Relaxed structures: P63/mmc PtSn(10-10) on Fm-3m ZrC(100)

3 cells of PtSn(10-10) on 6 of ZrC(100), with [1-21-3] along [011]; the film is strained by +2.7% and −4.5% in the plane and +1.9% along its normal. The learned potential PET-MAD placed the film on the substrate, for up to three pairs of terminations. DFT then relaxed up to 6 Å on each side of the interface, with the rest of the substrate held and the rest of the film rigid, and the same atoms of each slab alone.

The interface (30 C, 24 Pt, 24 Sn and 30 Zr atoms), relaxed in r2SCAN+rVV10:
108
Lattice="6.6543 0 0 0 9.9815 0 0 0 38.4" pbc="T T F"
C 1.662 1.66 6.892
C 4.989 1.66 6.892
C 1.662 4.987 6.892
C 4.989 4.987 6.892
C 1.662 8.315 6.892
C 4.989 8.315 6.892
Zr 3.324 -0.001 6.968
Zr 6.652 -0.001 6.968
Zr 3.324 3.326 6.968
Zr 6.652 3.326 6.968
Zr 3.324 6.653 6.968
Zr 6.652 6.653 6.968
C 3.324 3.325 9.223
C 6.651 3.325 9.223
C 3.324 6.652 9.223
C 6.651 6.652 9.223
C 3.324 9.98 9.223
C 6.651 9.98 9.223
Zr 1.662 1.665 9.261
Zr 4.989 1.665 9.261
Zr 1.662 4.992 9.261
Zr 4.989 4.992 9.261
Zr 1.662 8.319 9.261
Zr 4.989 8.319 9.261
Zr 0 0 11.581
Zr 3.327 0 11.581
C 1.664 1.664 11.581
C 4.991 1.664 11.581
Zr 0 3.327 11.581
Zr 3.327 3.327 11.581
C 1.664 4.991 11.581
C 4.991 4.991 11.581
Zr 0 6.654 11.581
Zr 3.327 6.654 11.581
C 1.664 8.318 11.581
C 4.991 8.318 11.581
C 3.333 0.006 13.936
Zr 1.665 1.669 13.894
Zr 4.991 1.665 13.899
C 6.65 3.322 13.946
Zr 1.653 4.991 13.915
Zr 4.982 4.985 13.944
Zr 1.672 8.314 13.903
Zr 4.998 8.323 13.937
C 0.01 0 13.96
C 3.318 3.329 13.975
C 3.315 6.649 13.972
C 0.01 6.661 13.975
Zr 0.059 0.017 16.209
Zr 3.335 0.042 16.166
C 1.666 1.659 16.206
Zr 3.286 3.312 16.248
Zr 6.638 3.284 16.188
C 4.98 4.97 16.184
Zr 3.322 6.636 16.225
Zr 6.648 6.679 16.237
C 4.996 8.332 16.191
C 4.986 1.67 16.259
C 1.616 4.981 16.325
C 1.706 8.328 16.313
Pt 4.865 5.066 18.203
Pt 5.124 8.481 18.223
Sn 5.049 1.432 18.492
Sn 2.454 8.443 18.541
Sn 0.83 4.837 18.556
Pt 2.783 0.873 19.541
Pt 0.522 2.426 19.529
Pt 2.843 5.943 19.678
Pt 0.424 7.36 19.674
Sn 2.858 3.394 20.655
Sn 0.471 9.881 20.688
Sn 4.975 6.618 20.859
Sn 3.812 0.016 21.846
Sn 6.127 3.275 21.821
Sn 1.637 6.636 21.981
Pt 6.055 0.781 23.073
Pt 3.887 2.516 23.072
Pt 1.653 4.105 23.122
Pt 6.071 5.761 23.14
Pt 3.87 7.503 23.131
Pt 1.632 9.159 23.139
Sn 1.641 1.644 24.372
Sn 3.859 4.971 24.372
Sn 6.077 8.299 24.372
Sn 4.968 1.643 25.48
Sn 0.532 4.97 25.48
Sn 2.75 8.298 25.48
Pt 2.749 0.808 26.733
Pt 0.534 2.473 26.734
Pt 4.967 4.135 26.733
Pt 2.752 5.8 26.734
Pt 0.531 7.462 26.733
Pt 4.97 9.127 26.734
Sn 2.751 3.308 27.995
Sn 4.969 6.635 27.995
Sn 0.533 9.962 27.995
Sn 6.076 3.305 29.094
Sn 1.64 6.632 29.094
Sn 3.858 9.959 29.094
Pt 6.062 0.828 30.311
Pt 3.871 2.45 30.308
Pt 1.625 4.155 30.311
Pt 6.089 5.777 30.308
Pt 3.844 7.482 30.311
Pt 1.653 9.104 30.308
Sn 1.641 1.64 31.48
Sn 3.859 4.967 31.48
Sn 6.077 8.294 31.48

The strained slab of P63/mmc PtSn(10-10) alone (24 Pt and 24 Sn atoms), relaxed in r2SCAN+rVV10:
48
Lattice="6.6543 0 0 0 9.9815 0 0 0 26.88" pbc="T T F"
Sn 4.961 1.653 6.859
Sn 0.524 4.98 6.859
Sn 2.743 8.307 6.859
Pt 2.738 0.84 8.06
Pt 0.528 2.465 8.061
Pt 4.956 4.167 8.06
Pt 2.746 5.792 8.06
Pt 0.52 7.495 8.06
Pt 4.965 9.12 8.06
Sn 2.742 3.316 9.253
Sn 4.96 6.644 9.253
Sn 0.524 9.971 9.253
Sn 6.07 3.318 10.363
Sn 1.634 6.645 10.363
Sn 3.852 9.972 10.363
Pt 6.069 0.811 11.614
Pt 3.854 2.496 11.614
Pt 1.633 4.138 11.614
Pt 6.072 5.824 11.614
Pt 3.851 7.465 11.614
Pt 1.636 9.15 11.614
Sn 1.634 1.654 12.88
Sn 3.852 4.981 12.88
Sn 6.07 8.309 12.88
Sn 4.961 1.653 13.989
Sn 0.524 4.981 13.989
Sn 2.743 8.308 13.989
Pt 2.742 0.818 15.241
Pt 0.526 2.483 15.242
Pt 4.96 4.145 15.241
Pt 2.744 5.81 15.242
Pt 0.523 7.473 15.241
Pt 4.963 9.137 15.242
Sn 2.743 3.318 16.503
Sn 4.962 6.645 16.503
Sn 0.525 9.972 16.503
Sn 6.069 3.315 17.602
Sn 1.633 6.642 17.602
Sn 3.851 9.969 17.602
Pt 6.054 0.838 18.82
Pt 3.864 2.46 18.817
Pt 1.618 4.165 18.82
Pt 6.082 5.787 18.817
Pt 3.836 7.492 18.82
Pt 1.646 9.114 18.817
Sn 1.634 1.65 19.988
Sn 3.852 4.977 19.988
Sn 6.07 8.304 19.988
